Relaxed crystal structures

P2Cl4 (P-1), relaxed in r2SCAN+D4:
{"group": "P-1", "cell": {"a": 4.433, "b": 6.344, "c": 6.507, "alpha": 83.1, "beta": 76.76, "gamma": 69.94}, "sites": [["P", "2i", 0.1055, 0.4583, 0.1483], ["Cl", "2i", 0.0048, 0.8359, 0.7775], ["Cl", "2i", 0.2908, 0.3125, 0.673]]}

P2Cl7 (R3), relaxed in r2SCAN+D4:
{"group": "R3", "cell": {"a": 10.31, "c": 16.72}, "sites": [["P", "3a", 0, 0, 0], ["P", "9b", 0.2286, 0.2882, 0.3761], ["Cl", "3a", 0, 0, 0.118], ["Cl", "3a", 0, 0, 0.2843], ["Cl", "9b", -0.0102, 0.1727, 0.9586], ["Cl", "9b", 0.045, 0.2414, 0.4457], ["Cl", "9b", 0.2094, 0.4128, 0.2852], ["Cl", "9b", 0.3897, 0.4664, 0.4454]]}

P4Br3Cl11 (R3), relaxed in r2SCAN+D4:
{"group": "R3", "cell": {"a": 10.546, "c": 17.021}, "sites": [["P", "3a", 0, 0, 0], ["P", "9b", 0.2128, 0.2768, 0.368], ["Cl", "3a", 0, 0, 0.1153], ["Cl", "3a", 0, 0, 0.2819], ["Cl", "9b", 0.01, 0.1788, 0.9597], ["Cl", "9b", 0.0388, 0.2341, 0.4405], ["Cl", "9b", 0.1896, 0.399, 0.2804], ["Br", "9b", 0.3914, 0.4662, 0.4398]]}

P2Br2Cl5 (R3), relaxed in r2SCAN+D4:
{"group": "R3", "cell": {"a": 10.613, "c": 17.184}, "sites": [["P", "3a", 0, 0, 0], ["P", "9b", 0.2232, 0.2904, 0.3692], ["Br", "3a", 0, 0, 0.1287], ["Cl", "3a", 0, 0, 0.2792], ["Cl", "9b", -0.0073, 0.1694, 0.9565], ["Cl", "9b", 0.042, 0.2366, 0.4364], ["Cl", "9b", 0.1979, 0.4057, 0.2799], ["Br", "9b", 0.3897, 0.4784, 0.4416]]}

P2Br3Cl4 (R3), relaxed in r2SCAN+D4:
{"group": "R3", "cell": {"a": 10.673, "c": 17.475}, "sites": [["P", "3a", 0, 0, 0], ["P", "9b", 0.2234, 0.2742, 0.3667], ["Cl", "3a", 0, 0, 0.1128], ["Cl", "3a", 0, 0, 0.2753], ["Cl", "9b", 0.0251, 0.1829, 0.9594], ["Br", "9b", 0.0426, 0.2448, 0.4441], ["Br", "9b", 0.2119, 0.4145, 0.2751], ["Cl", "9b", 0.3959, 0.4361, 0.4304]]}

P2Br3Cl4 (R3), relaxed in r2SCAN+D4:
{"group": "R3", "cell": {"a": 10.611, "c": 17.294}, "sites": [["P", "3a", 0, 0, 0], ["P", "9b", 0.2162, 0.2758, 0.3655], ["Cl", "3a", 0, 0, 0.1135], ["Cl", "3a", 0, 0, 0.2797], ["Cl", "9b", 0.0135, 0.1794, 0.9601], ["Cl", "9b", 0.0415, 0.2364, 0.4344], ["Br", "9b", 0.1967, 0.4072, 0.2698], ["Br", "9b", 0.3927, 0.4632, 0.4369]]}

P2Br3Cl4 (P1), relaxed in r2SCAN+D4:
{"group": "P1", "cell": {"a": 8.517, "b": 8.501, "c": 8.423, "alpha": 76.94, "beta": 77.2, "gamma": 77.85}, "sites": [["P", "1a", 0, 0, 0], ["Br", "1a", 0.1267, 0.1274, 0.1322], ["Br", "1a", 0.2656, 0.2793, 0.2951], ["Br", "1a", 0.9393, 0.1513, 0.7706], ["Br", "1a", 0.7733, 0.9387, 0.1561], ["Br", "1a", 0.1508, 0.7743, 0.939], ["P", "1a", 0.5952, 0.4388, 0.0924], ["P", "1a", 0.0622, 0.6242, 0.4476], ["P", "1a", 0.4406, 0.0709, 0.6307], ["Cl", "1a", 0.4739, 0.6323, 0.2072], ["Cl", "1a", 0.1878, 0.4968, 0.634], ["Cl", "1a", 0.6257, 0.1975, 0.4999], ["Cl", "1a", 0.4929, 0.4862, 0.8817], ["Cl", "1a", 0.8582, 0.5128, 0.5007], ["Cl", "1a", 0.4843, 0.8728, 0.5136], ["Br", "1a", 0.8318, 0.5328, 0.9806], ["Cl", "1a", 0.9603, 0.8335, 0.5449], ["Cl", "1a", 0.5416, 0.9592, 0.8386]]}

P2Br3Cl4 (P-1), relaxed in r2SCAN+D4:
{"group": "P-1", "cell": {"a": 9.582, "b": 6.675, "c": 12.587, "alpha": 109.45, "beta": 74.01, "gamma": 130.93}, "sites": [["Br", "2i", 0.1414, 0.4828, 0.069], ["P", "2i", -0.0768, -0.1302, 0.2744], ["Cl", "2i", 0.1325, -0.0331, 0.3486], ["Cl", "2i", 0.9416, 0.2117, 0.3458], ["Br", "2i", 0.6784, 0.5742, 0.3748], ["P", "2i", 0.3544, 0.6805, 0.1908], ["Cl", "2i", 0.5799, 1.003, 0.1226], ["Cl", "2i", 0.417, 0.4227, 0.1438], ["Br", "2i", 0.424, 0.8823, 0.4112]]}
